Relaxed structures from a DFT study of interstitial C at the coincidence interface of RuAl(110) with Ta-terminated WC-type TaN(0001)

They can include metastable forms and reference structures, such as a clean host or a free molecule. Learned potentials proposed many of the starting structures, and made any amorphous part.

A slab (Al72CN60Ru72Ta80), relaxed in r2SCAN with the first 64 atoms held:
285
Lattice="5.9655 8.4365 0 -11.931 8.4365 0 0 0 34.61" pbc="T T F"
N -7.121 5.087 13.635
N -4.138 9.305 13.635
N 0.288 2.91 13.717
N -2.124 4.574 13.695
N 0.577 5.854 13.723
N -4.454 6.329 13.667
N -9.497 6.762 13.686
N 3.271 7.128 13.717
N -1.829 7.568 13.686
N -6.803 8.029 13.68
N 0.858 8.792 13.695
N -9.223 9.69 13.701
N 3.56 10.072 13.723
N -1.472 10.547 13.667
N -6.514 10.981 13.686
N 1.154 11.786 13.686
N -3.82 12.247 13.68
N -8.938 12.615 13.714
N -6.24 13.908 13.701
N -5.955 16.833 13.714
Ta -5.48 4.962 15.148
Ta -7.744 6.663 15.117
Ta -5.074 7.925 15.134
Ta -2.498 9.18 15.148
Ta -4.761 10.881 15.117
Ta -2.091 12.143 15.134
Ta -0.699 1.495 15.214
Ta -3.192 3.158 15.166
Ta -0.463 4.375 15.161
Ta 2.284 5.713 15.214
Ta -2.798 6.119 15.161
Ta -0.21 7.376 15.166
Ta -10.173 8.265 15.16
Ta 2.52 8.593 15.161
Ta -7.499 9.578 15.185
Ta 0.185 10.337 15.161
Ta -9.926 11.238 15.174
Ta -7.19 12.484 15.16
Ta -4.517 13.796 15.185
Ta -6.944 15.456 15.174
Ru -2.602 7.623 17.318
Ru 0.381 11.841 17.318
Ru 0.407 3.446 17.375
Ru -8.766 7.546 17.354
Ru -5.931 7.513 17.41
Ru 3.39 7.664 17.375
Ru -2.948 11.731 17.41
Ru -5.783 11.764 17.354
Ru -8.652 11.877 17.371
Ru -5.669 16.095 17.371
Ru -2.416 3.528 17.461
Ru 0.566 7.746 17.461
Al -7.264 5.331 17.554
Al -4.137 5.532 17.618
Al -1.043 5.674 17.604
Al -4.282 9.549 17.554
Al -10.13 9.738 17.606
Al -1.155 9.75 17.618
Al 1.939 9.892 17.604
Al -7.148 13.956 17.606
Al -1.139 1.342 17.839
Al 1.844 5.56 17.839
Al -7.227 9.692 17.823
Al -4.244 13.91 17.823
C -5.855 9.414 5.4
Ta -0.69 1.529 6.525
Ta 1.982 2.804 6.523
Ta -3.068 3.21 6.516
Ta -0.387 4.48 6.515
Ta -5.454 4.888 6.5
Ta 2.29 5.76 6.533
Ta -2.759 6.156 6.51
Ta -7.899 6.52 6.505
Ta 4.962 7.023 6.528
Ta -0.072 7.43 6.525
Ta -5.146 7.801 6.457
Ta -10.248 8.28 6.514
Ta 2.598 8.7 6.524
Ta -2.398 9.103 6.506
Ta -7.607 9.541 6.467
Ta 0.226 10.372 6.515
Ta -4.842 10.84 6.463
Ta -2.179 12.056 6.507
Ta -7.293 12.564 6.521
Ta -4.584 13.758 6.516
N -6.859 7.99 7.94
N -4.156 9.26 7.941
N 0.303 2.932 7.992
N -2.077 4.615 7.984
N 0.605 5.882 7.994
N -4.451 6.278 7.965
N 3.285 7.156 8.001
N -1.767 7.568 7.979
N 0.911 8.834 7.993
N -9.273 9.687 7.98
N 3.588 10.101 7.994
N -1.468 10.52 7.971
N -6.562 10.961 7.95
N 1.206 11.788 7.976
N -3.855 12.239 7.972
N -8.949 12.646 7.993
N -1.19 13.468 7.966
N -6.268 13.913 7.986
N -3.583 15.159 7.974
N -5.962 16.856 7.99
Ta -0.691 1.527 9.404
Ta -3.072 3.21 9.394
Ta -0.391 4.475 9.399
Ta -5.456 4.903 9.375
Ta 2.291 5.746 9.409
Ta -2.771 6.165 9.384
Ta -7.841 6.6 9.371
Ta -0.088 7.428 9.399
Ta -5.157 7.861 9.356
Ta -10.234 8.281 9.392
Ta 2.593 8.695 9.404
Ta -2.474 9.122 9.373
Ta -7.546 9.55 9.368
Ta 0.214 10.385 9.389
Ta -4.861 10.815 9.36
Ta -9.937 11.233 9.4
Ta -2.173 12.077 9.378
Ta -7.251 12.498 9.39
Ta -4.567 13.768 9.39
Ta -6.954 15.453 9.405
N 0.3 2.923 10.847
N -2.086 4.611 10.835
N -7.144 5.054 10.809
N 0.6 5.873 10.848
N -4.463 6.315 10.812
N -1.784 7.57 10.826
N -6.843 8.015 10.806
N 0.898 8.829 10.839
N -4.164 9.272 10.8
N -9.23 9.687 10.833
N 3.584 10.093 10.847
N -1.48 10.53 10.819
N -6.55 10.952 10.816
N 1.199 11.789 10.826
N -3.863 12.229 10.816
N -8.942 12.635 10.846
N -6.25 13.905 10.84
N -3.568 15.173 10.825
N -5.959 16.854 10.846
N 3.283 7.142 10.852
Ta -7.831 6.613 12.248
Ta -5.146 7.876 12.244
Ta -4.849 10.83 12.245
Ta -0.699 1.512 12.305
Ta -3.09 3.196 12.28
Ta -0.405 4.463 12.288
Ta -5.453 4.914 12.256
Ta 2.283 5.729 12.306
Ta -2.782 6.159 12.268
Ta -0.107 7.413 12.281
Ta -10.226 8.287 12.277
Ta 2.578 8.682 12.29
Ta -2.471 9.131 12.255
Ta -7.533 9.562 12.274
Ta 0.201 10.377 12.27
Ta -9.937 11.224 12.287
Ta -2.163 12.094 12.252
Ta -7.244 12.504 12.277
Ta -4.551 13.78 12.281
Ta -6.954 15.442 12.289
Al -4.138 3.45 19.609
Ru -5.681 5.505 19.606
Ru -2.642 5.544 19.636
Al -4.176 7.594 19.6
Al -1.155 7.668 19.609
Ru -2.698 9.723 19.606
Ru 0.34 9.762 19.636
Al -1.193 11.812 19.6
Ru 0.361 1.299 19.729
Al -1.113 3.43 19.715
Al 1.817 3.44 19.679
Ru 3.344 5.517 19.729
Ru 0.318 5.556 19.703
Al -10.144 7.585 19.671
Al -7.214 7.596 19.697
Al 1.869 7.648 19.715
Al 4.8 7.658 19.679
Ru -8.698 9.726 19.715
Ru -5.662 9.683 19.665
Ru 3.301 9.774 19.703
Al -7.161 11.803 19.671
Al -4.231 11.814 19.697
Ru -5.715 13.944 19.715
Ru -2.679 13.901 19.665
Al -4.165 5.518 21.743
Ru -2.668 7.628 21.739
Al -1.183 9.736 21.743
Ru 0.314 11.846 21.739
Al -1.165 1.31 21.815
Ru -2.673 3.417 21.771
Ru 0.326 3.421 21.802
Al -7.143 5.5 21.776
Al -1.186 5.525 21.799
Al 1.817 5.528 21.815
Ru -8.651 7.606 21.789
Ru -5.656 7.61 21.761
Ru 0.31 7.635 21.771
Ru 3.309 7.639 21.802
Al -7.153 9.715 21.794
Al -4.161 9.719 21.776
Al 1.796 9.744 21.799
Ru -8.636 11.836 21.795
Ru -5.668 11.824 21.789
Ru -2.673 11.828 21.761
Al -4.17 13.933 21.794
Ru -5.653 16.054 21.795
Al -10.131 9.73 21.853
Al -7.149 13.948 21.854
Ru 0.308 1.299 23.931
Al -4.169 3.404 23.87
Al -1.182 3.412 23.89
Al 1.809 3.404 23.908
Ru -5.649 5.513 23.886
Ru -2.681 5.514 23.892
Ru 0.313 5.52 23.909
Ru 3.29 5.517 23.931
Al -10.131 7.619 23.904
Al -7.145 7.613 23.882
Al -4.158 7.623 23.864
Al -1.187 7.622 23.87
Al 1.801 7.63 23.89
Al 4.792 7.622 23.908
Ru -8.63 9.725 23.923
Ru -5.656 9.723 23.899
Ru -2.666 9.731 23.886
Ru 0.301 9.733 23.892
Ru 3.296 9.739 23.909
Al -7.148 11.837 23.904
Al -4.162 11.831 23.882
Al -1.175 11.842 23.864
Ru -5.647 13.943 23.923
Ru -2.673 13.941 23.899
Al -1.187 1.295 26.022
Ru -2.676 3.407 25.984
Ru 0.308 3.405 25.997
Al -7.144 5.51 25.995
Al -4.166 5.511 25.997
Al -1.183 5.513 26.002
Al 1.796 5.513 26.022
Ru -8.633 7.616 25.993
Ru -5.651 7.617 25.978
Ru -2.673 7.62 25.975
Ru 0.307 7.625 25.984
Ru 3.291 7.623 25.997
Al -10.125 9.73 26.025
Al -7.141 9.727 26.015
Al -4.161 9.728 25.995
Al -1.183 9.729 25.997
Al 1.8 9.731 26.002
Ru -8.635 11.839 26.005
Ru -5.651 11.834 25.993
Ru -2.668 11.835 25.978
Ru 0.309 11.838 25.975
Al -7.142 13.948 26.025
Al -4.158 13.946 26.015
Ru -5.653 16.058 26.004
Ru 0.308 1.29 28.111
Al -4.168 3.401 28.069
Al -1.188 3.398 28.077
Al 1.799 3.399 28.087
Ru -5.655 5.508 28.089
Ru -2.675 5.51 28.091
Ru 0.302 5.51 28.104
Ru 3.29 5.509 28.111
Al -10.122 7.621 28.086
Al -7.138 7.621 28.073
Al -4.162 7.617 28.066
Al -1.185 7.619 28.069
Al 1.794 7.616 28.077
Al 4.782 7.617 28.087
Ru -8.63 9.728 28.11
Ru -5.645 9.727 28.097
Ru -2.673 9.727 28.089
Ru 0.308 9.729 28.091
Ru 3.285 9.728 28.104
Al -7.139 11.84 28.086
Al -4.155 11.84 28.073
Al -1.179 11.835 28.066
Ru -5.647 13.946 28.11
Ru -2.662 13.945 28.097

A slab (Al72CN60Ru72Ta80), relaxed in r2SCAN with the first 64 atoms held:
285
Lattice="5.9655 8.4365 0 -11.931 8.4365 0 0 0 34.61" pbc="T T F"
N -7.121 5.087 13.635
N -4.138 9.305 13.635
N 0.288 2.91 13.717
N -2.124 4.574 13.695
N 0.577 5.854 13.723
N -4.454 6.329 13.667
N -9.497 6.762 13.686
N 3.271 7.128 13.717
N -1.829 7.568 13.686
N -6.803 8.029 13.68
N 0.858 8.792 13.695
N -9.223 9.69 13.701
N 3.56 10.072 13.723
N -1.472 10.547 13.667
N -6.514 10.981 13.686
N 1.154 11.786 13.686
N -3.82 12.247 13.68
N -8.938 12.615 13.714
N -6.24 13.908 13.701
N -5.955 16.833 13.714
Ta -5.48 4.962 15.148
Ta -7.744 6.663 15.117
Ta -5.074 7.925 15.134
Ta -2.498 9.18 15.148
Ta -4.761 10.881 15.117
Ta -2.091 12.143 15.134
Ta -0.699 1.495 15.214
Ta -3.192 3.158 15.166
Ta -0.463 4.375 15.161
Ta 2.284 5.713 15.214
Ta -2.798 6.119 15.161
Ta -0.21 7.376 15.166
Ta -10.173 8.265 15.16
Ta 2.52 8.593 15.161
Ta -7.499 9.578 15.185
Ta 0.185 10.337 15.161
Ta -9.926 11.238 15.174
Ta -7.19 12.484 15.16
Ta -4.517 13.796 15.185
Ta -6.944 15.456 15.174
Ru -2.602 7.623 17.318
Ru 0.381 11.841 17.318
Ru 0.407 3.446 17.375
Ru -8.766 7.546 17.354
Ru -5.931 7.513 17.41
Ru 3.39 7.664 17.375
Ru -2.948 11.731 17.41
Ru -5.783 11.764 17.354
Ru -8.652 11.877 17.371
Ru -5.669 16.095 17.371
Ru -2.416 3.528 17.461
Ru 0.566 7.746 17.461
Al -7.264 5.331 17.554
Al -4.137 5.532 17.618
Al -1.043 5.674 17.604
Al -4.282 9.549 17.554
Al -10.13 9.738 17.606
Al -1.155 9.75 17.618
Al 1.939 9.892 17.604
Al -7.148 13.956 17.606
Al -1.139 1.342 17.839
Al 1.844 5.56 17.839
Al -7.227 9.692 17.823
Al -4.244 13.91 17.823
Ta -0.691 1.522 6.522
Ta -3.074 3.207 6.514
Ta -0.391 4.473 6.52
Ta -5.459 4.899 6.502
Ta 2.291 5.741 6.522
Ta -2.775 6.161 6.507
Ta -7.848 6.593 6.503
Ta -0.091 7.425 6.514
Ta -5.162 7.855 6.5
Ta -10.237 8.279 6.515
Ta 2.591 8.691 6.52
Ta -2.476 9.117 6.502
Ta -7.552 9.546 6.509
Ta 0.208 10.379 6.508
Ta -4.865 10.811 6.503
Ta -9.939 11.228 6.521
Ta -2.179 12.074 6.5
Ta -7.254 12.497 6.515
Ta -4.569 13.764 6.509
Ta -6.956 15.446 6.521
N 0.303 2.928 7.991
N -2.081 4.614 7.983
N 0.602 5.879 7.989
N -4.464 6.308 7.97
N 3.286 7.146 7.991
N -1.781 7.57 7.976
N -6.851 8.002 7.971
N 0.902 8.832 7.983
N -4.166 9.265 7.968
N -9.24 9.685 7.984
N 3.585 10.097 7.989
N -1.481 10.527 7.97
N -6.555 10.953 7.977
N 1.202 11.788 7.976
N -3.868 12.22 7.971
N -8.943 12.634 7.989
N -1.183 13.483 7.968
N -6.258 13.903 7.984
N -3.572 15.171 7.977
N -5.961 16.852 7.989
Ta -0.691 1.524 9.401
Ta -3.075 3.209 9.39
Ta -0.392 4.474 9.397
Ta -5.456 4.905 9.374
Ta 2.292 5.742 9.401
Ta -2.774 6.166 9.381
Ta -7.841 6.6 9.374
Ta -0.092 7.428 9.39
Ta -5.157 7.863 9.372
Ta -10.232 8.282 9.391
Ta 2.591 8.692 9.397
Ta -2.473 9.124 9.374
Ta -7.545 9.551 9.384
Ta 0.209 10.384 9.381
Ta -4.859 10.818 9.374
Ta -9.936 11.23 9.397
Ta -2.174 12.081 9.372
Ta -7.249 12.5 9.391
Ta -4.562 13.769 9.384
Ta -6.953 15.448 9.397
N 0.299 2.922 10.847
N -2.086 4.61 10.835
N -7.142 5.055 10.812
N 0.6 5.873 10.844
N -4.462 6.313 10.817
N 3.282 7.14 10.847
N -1.784 7.57 10.825
N -6.844 8.014 10.819
N 0.896 8.828 10.835
N -4.16 9.273 10.811
N -9.232 9.688 10.838
N 3.583 10.091 10.844
N -1.479 10.532 10.817
N -6.551 10.957 10.828
N 1.199 11.788 10.825
N -3.861 12.232 10.819
N -8.943 12.635 10.845
N -6.249 13.906 10.838
N -3.568 15.175 10.828
N -5.96 16.853 10.845
Ta -7.831 6.614 12.25
Ta -4.848 10.832 12.25
Ta -0.7 1.511 12.303
Ta -3.09 3.194 12.278
Ta -0.406 4.463 12.286
Ta -5.453 4.913 12.256
Ta 2.282 5.729 12.303
Ta -2.781 6.159 12.267
Ta -0.107 7.413 12.278
Ta -5.145 7.876 12.25
Ta -10.227 8.287 12.277
Ta 2.577 8.681 12.286
Ta -2.47 9.131 12.256
Ta -7.533 9.563 12.28
Ta 0.201 10.377 12.267
Ta -9.938 11.224 12.286
Ta -2.162 12.094 12.25
Ta -7.244 12.506 12.277
Ta -4.55 13.781 12.28
Ta -6.955 15.442 12.286
Al -4.138 3.451 19.611
Ru -5.681 5.506 19.607
Ru -2.643 5.546 19.635
Al -4.176 7.595 19.6
Al -1.156 7.669 19.61
Ru -2.698 9.725 19.606
Ru 0.34 9.765 19.636
Al -1.194 11.814 19.601
Ru 0.361 1.3 19.729
Al -1.113 3.432 19.714
Al 1.818 3.441 19.68
Ru 3.345 5.518 19.729
Ru 0.319 5.558 19.702
Al -10.142 7.586 19.673
Al -7.212 7.598 19.699
Al 1.868 7.65 19.715
Al 4.8 7.659 19.679
Ru -8.697 9.728 19.715
Ru -5.661 9.685 19.665
Ru 3.302 9.776 19.702
Al -7.16 11.805 19.672
Al -4.231 11.817 19.698
Ru -5.715 13.946 19.715
Ru -2.678 13.904 19.665
Al -4.166 5.52 21.744
Ru -2.669 7.63 21.742
Al -1.185 9.741 21.741
Ru 0.312 11.851 21.743
Al -1.165 1.313 21.816
Ru -2.671 3.422 21.77
Ru 0.326 3.425 21.801
Al -7.144 5.505 21.78
Al -1.188 5.53 21.798
Al 1.818 5.532 21.814
Ru -8.648 7.608 21.793
Ru -5.653 7.613 21.764
Ru 0.309 7.639 21.773
Ru 3.309 7.642 21.801
Al -10.137 9.732 21.847
Al -7.15 9.718 21.792
Al -4.161 9.723 21.776
Al 1.802 9.749 21.792
Ru -8.634 11.839 21.797
Ru -5.666 11.829 21.792
Ru -2.674 11.833 21.764
Al -4.169 13.938 21.795
Ru -5.654 16.056 21.795
Al -7.147 13.951 21.853
Ru 0.307 1.304 23.934
Al -4.166 3.411 23.87
Al -1.182 3.418 23.888
Al 1.807 3.411 23.906
Ru -5.648 5.517 23.888
Ru -2.681 5.521 23.893
Ru 0.311 5.527 23.907
Ru 3.292 5.521 23.929
Al -10.133 7.622 23.903
Al -7.138 7.618 23.891
Al -4.157 7.63 23.879
Al -1.192 7.629 23.88
Al 1.803 7.634 23.889
Al 4.792 7.627 23.906
Ru -8.641 9.73 23.909
Ru -5.654 9.727 23.893
Ru -2.668 9.736 23.879
Ru 0.314 9.739 23.877
Ru 3.297 9.743 23.913
Al -7.142 11.841 23.913
Al -4.162 11.835 23.896
Al -1.181 11.846 23.873
Ru -5.647 13.948 23.924
Ru -2.673 13.947 23.901
Al -1.148 9.735 25.945
Al -1.186 1.3 26.031
Ru -2.672 3.415 25.981
Ru 0.307 3.413 25.992
Al -7.143 5.515 25.994
Al -4.163 5.517 26.003
Al -1.185 5.526 26
Al 1.796 5.519 26.014
Ru -8.637 7.619 25.991
Ru -5.646 7.635 26.009
Ru -2.676 7.638 26.007
Ru 0.313 7.628 25.983
Ru 3.293 7.627 25.992
Al -10.123 9.735 26.03
Al -7.175 9.735 25.963
Al -4.16 9.734 25.98
Al 1.8 9.738 26.007
Ru -8.641 11.849 26.004
Ru -5.647 11.829 26.025
Ru -2.673 11.829 26.008
Ru 0.315 11.848 25.972
Al -7.139 13.948 26.024
Al -4.16 13.952 26.02
Ru -5.656 16.063 26.002
Ru 0.317 1.295 28.113
Al -4.176 3.399 28.07
Al -1.175 3.387 28.078
Al 1.807 3.398 28.089
Ru -5.664 5.5 28.093
Ru -2.663 5.488 28.097
Ru 0.31 5.506 28.098
Ru 3.284 5.527 28.104
Al -10.113 7.636 28.087
Al -7.144 7.618 28.087
Al -4.158 7.566 28.102
Al -1.17 7.598 28.085
Al 1.788 7.631 28.079
Al 4.771 7.641 28.087
Ru -8.606 9.738 28.108
Ru -2.671 9.73 28.146
Ru 0.284 9.732 28.089
Ru 3.278 9.737 28.106
Al -7.154 11.875 28.103
Al -4.158 11.903 28.105
Al -1.173 11.852 28.079
Ru -5.658 13.981 28.116
Ru -2.653 13.967 28.102
Ru -5.646 9.737 28.155
C -4.155 9.713 29.231

A slab (Al72CN60Ru72Ta80), relaxed in r2SCAN with the first 64 atoms held:
285
Lattice="5.9655 8.4365 0 -11.931 8.4365 0 0 0 34.61" pbc="T T F"
N -7.121 5.087 13.635
N -4.138 9.305 13.635
N 0.288 2.91 13.717
N -2.124 4.574 13.695
N 0.577 5.854 13.723
N -4.454 6.329 13.667
N -9.497 6.762 13.686
N 3.271 7.128 13.717
N -1.829 7.568 13.686
N -6.803 8.029 13.68
N 0.858 8.792 13.695
N -9.223 9.69 13.701
N 3.56 10.072 13.723
N -1.472 10.547 13.667
N -6.514 10.981 13.686
N 1.154 11.786 13.686
N -3.82 12.247 13.68
N -8.938 12.615 13.714
N -6.24 13.908 13.701
N -5.955 16.833 13.714
Ta -5.48 4.962 15.148
Ta -7.744 6.663 15.117
Ta -5.074 7.925 15.134
Ta -2.498 9.18 15.148
Ta -4.761 10.881 15.117
Ta -2.091 12.143 15.134
Ta -0.699 1.495 15.214
Ta -3.192 3.158 15.166
Ta -0.463 4.375 15.161
Ta 2.284 5.713 15.214
Ta -2.798 6.119 15.161
Ta -0.21 7.376 15.166
Ta -10.173 8.265 15.16
Ta 2.52 8.593 15.161
Ta -7.499 9.578 15.185
Ta 0.185 10.337 15.161
Ta -9.926 11.238 15.174
Ta -7.19 12.484 15.16
Ta -4.517 13.796 15.185
Ta -6.944 15.456 15.174
Ru -2.602 7.623 17.318
Ru 0.381 11.841 17.318
Ru 0.407 3.446 17.375
Ru -8.766 7.546 17.354
Ru -5.931 7.513 17.41
Ru 3.39 7.664 17.375
Ru -2.948 11.731 17.41
Ru -5.783 11.764 17.354
Ru -8.652 11.877 17.371
Ru -5.669 16.095 17.371
Ru -2.416 3.528 17.461
Ru 0.566 7.746 17.461
Al -7.264 5.331 17.554
Al -4.137 5.532 17.618
Al -1.043 5.674 17.604
Al -4.282 9.549 17.554
Al -10.13 9.738 17.606
Al -1.155 9.75 17.618
Al 1.939 9.892 17.604
Al -7.148 13.956 17.606
Al -1.139 1.342 17.839
Al 1.844 5.56 17.839
Al -7.227 9.692 17.823
Al -4.244 13.91 17.823
C -4.181 9.244 5.279
Ta -5.167 7.849 6.435
Ta -2.485 9.108 6.438
Ta -4.872 10.798 6.438
Ta -0.683 1.533 6.521
Ta -3.066 3.216 6.517
Ta -0.392 4.484 6.521
Ta -5.47 4.862 6.505
Ta 2.296 5.748 6.522
Ta -2.776 6.162 6.522
Ta -7.88 6.57 6.506
Ta -0.069 7.409 6.519
Ta -10.231 8.289 6.518
Ta 2.601 8.696 6.521
Ta -7.55 9.545 6.523
Ta 0.229 10.383 6.511
Ta -9.928 11.23 6.522
Ta -2.19 12.058 6.516
Ta -7.278 12.512 6.52
Ta -4.572 13.785 6.513
Ta -6.954 15.456 6.521
N 0.306 2.932 7.99
N -2.082 4.619 7.98
N 0.605 5.88 7.993
N -4.464 6.288 7.971
N 3.288 7.15 7.993
N -1.773 7.553 7.979
N -6.87 7.995 7.972
N 0.912 8.831 7.985
N -4.166 9.264 7.979
N -9.235 9.685 7.981
N 3.59 10.102 7.989
N -1.47 10.535 7.973
N -6.573 10.955 7.98
N 1.201 11.784 7.978
N -3.864 12.233 7.974
N -8.943 12.637 7.993
N -1.193 13.468 7.963
N -6.262 13.913 7.986
N -3.575 15.17 7.979
N -5.958 16.858 7.99
Ta -0.688 1.527 9.401
Ta -3.074 3.211 9.393
Ta -0.391 4.475 9.399
Ta -5.458 4.903 9.375
Ta 2.293 5.743 9.403
Ta -2.776 6.167 9.383
Ta -7.843 6.597 9.375
Ta -0.091 7.428 9.392
Ta -5.16 7.859 9.361
Ta -10.231 8.283 9.393
Ta 2.594 8.694 9.399
Ta -2.472 9.121 9.364
Ta -7.544 9.55 9.385
Ta 0.21 10.382 9.384
Ta -4.861 10.818 9.364
Ta -9.935 11.232 9.399
Ta -2.177 12.077 9.375
Ta -7.249 12.502 9.393
Ta -4.565 13.77 9.386
Ta -6.952 15.452 9.4
N 0.3 2.923 10.848
N -2.086 4.611 10.836
N -7.144 5.052 10.813
N 0.6 5.872 10.845
N -4.464 6.314 10.816
N 3.283 7.141 10.849
N -1.785 7.571 10.825
N -6.843 8.011 10.818
N 0.898 8.827 10.837
N -4.161 9.272 10.804
N -9.231 9.688 10.839
N 3.584 10.092 10.845
N -1.48 10.528 10.817
N -6.549 10.957 10.827
N 1.199 11.787 10.827
N -3.865 12.23 10.819
N -8.943 12.636 10.847
N -6.25 13.908 10.84
N -3.569 15.175 10.829
N -5.96 16.855 10.846
Ta -7.831 6.613 12.249
Ta -5.145 7.876 12.246
Ta -4.848 10.831 12.246
Ta -0.7 1.512 12.304
Ta -3.09 3.195 12.278
Ta -0.406 4.463 12.287
Ta -5.453 4.913 12.256
Ta 2.282 5.73 12.305
Ta -2.782 6.159 12.267
Ta -0.108 7.413 12.278
Ta -10.226 8.287 12.278
Ta 2.577 8.681 12.287
Ta -2.471 9.131 12.252
Ta -7.532 9.563 12.28
Ta 0.201 10.376 12.268
Ta -9.937 11.224 12.287
Ta -2.163 12.093 12.25
Ta -7.244 12.505 12.277
Ta -4.551 13.781 12.28
Ta -6.955 15.443 12.287
Al -4.138 3.448 19.609
Ru -5.681 5.504 19.606
Ru -2.642 5.543 19.636
Al -4.176 7.593 19.6
Al -1.155 7.667 19.609
Ru -2.698 9.722 19.606
Ru 0.341 9.761 19.636
Al -1.194 11.811 19.6
Ru 0.361 1.297 19.729
Al -1.113 3.429 19.715
Al 1.817 3.438 19.679
Ru 3.344 5.515 19.73
Ru 0.318 5.554 19.703
Al -10.144 7.583 19.671
Al -7.214 7.595 19.697
Al 1.869 7.647 19.715
Al 4.8 7.656 19.679
Ru -8.698 9.724 19.715
Ru -5.662 9.681 19.665
Ru 3.301 9.772 19.703
Al -7.161 11.801 19.671
Al -4.231 11.813 19.697
Ru -5.715 13.943 19.715
Ru -2.679 13.9 19.665
Al -4.165 5.516 21.743
Ru -2.668 7.625 21.739
Al -1.183 9.734 21.743
Ru 0.314 11.844 21.739
Al -1.165 1.307 21.815
Ru -2.673 3.414 21.77
Ru 0.326 3.418 21.802
Al -7.144 5.498 21.776
Al -1.186 5.523 21.799
Al 1.817 5.525 21.815
Ru -8.651 7.603 21.789
Ru -5.656 7.607 21.761
Ru 0.31 7.632 21.771
Ru 3.308 7.636 21.802
Al -7.153 9.712 21.794
Al -4.161 9.716 21.776
Al 1.796 9.741 21.799
Ru -8.636 11.833 21.795
Ru -5.668 11.821 21.789
Ru -2.673 11.826 21.761
Al -4.17 13.931 21.794
Ru -5.653 16.051 21.795
Al -10.132 9.727 21.853
Al -7.149 13.946 21.854
Ru 0.307 1.295 23.931
Al -4.169 3.4 23.87
Al -1.182 3.409 23.89
Al 1.809 3.401 23.908
Ru -5.649 5.509 23.886
Ru -2.681 5.511 23.892
Ru 0.313 5.517 23.91
Ru 3.29 5.513 23.931
Al -10.131 7.615 23.904
Al -7.145 7.609 23.882
Al -4.158 7.62 23.864
Al -1.187 7.618 23.87
Al 1.801 7.627 23.89
Al 4.791 7.619 23.908
Ru -8.63 9.721 23.923
Ru -5.656 9.719 23.899
Ru -2.666 9.727 23.886
Ru 0.301 9.729 23.892
Ru 3.296 9.735 23.91
Al -7.148 11.834 23.904
Al -4.163 11.827 23.882
Al -1.175 11.838 23.864
Ru -5.647 13.939 23.923
Ru -2.673 13.937 23.899
Al -1.187 1.291 26.023
Ru -2.676 3.403 25.984
Ru 0.308 3.401 25.997
Al -7.144 5.505 25.995
Al -4.166 5.507 25.998
Al -1.183 5.509 26.002
Al 1.796 5.509 26.023
Ru -8.633 7.612 25.993
Ru -5.651 7.613 25.978
Ru -2.673 7.616 25.975
Ru 0.306 7.621 25.984
Ru 3.291 7.619 25.997
Al -10.125 9.726 26.025
Al -7.141 9.723 26.015
Al -4.161 9.724 25.995
Al -1.183 9.725 25.998
Al 1.8 9.727 26.002
Ru -8.635 11.835 26.004
Ru -5.651 11.83 25.993
Ru -2.668 11.831 25.978
Ru 0.309 11.834 25.975
Al -7.142 13.944 26.025
Al -4.158 13.942 26.015
Ru -5.653 16.054 26.004
Ru 0.308 1.286 28.111
Al -4.168 3.397 28.069
Al -1.188 3.394 28.077
Al 1.799 3.395 28.087
Ru -5.655 5.505 28.089
Ru -2.675 5.506 28.091
Ru 0.302 5.506 28.104
Ru 3.29 5.505 28.111
Al -10.122 7.617 28.086
Al -7.138 7.618 28.073
Al -4.162 7.613 28.066
Al -1.185 7.615 28.069
Al 1.794 7.612 28.077
Al 4.782 7.613 28.087
Ru -8.63 9.724 28.11
Ru -5.645 9.723 28.097
Ru -2.673 9.723 28.089
Ru 0.308 9.725 28.091
Ru 3.285 9.724 28.104
Al -7.139 11.835 28.086
Al -4.155 11.836 28.073
Al -1.179 11.831 28.066
Ru -5.647 13.942 28.11
Ru -2.662 13.942 28.097
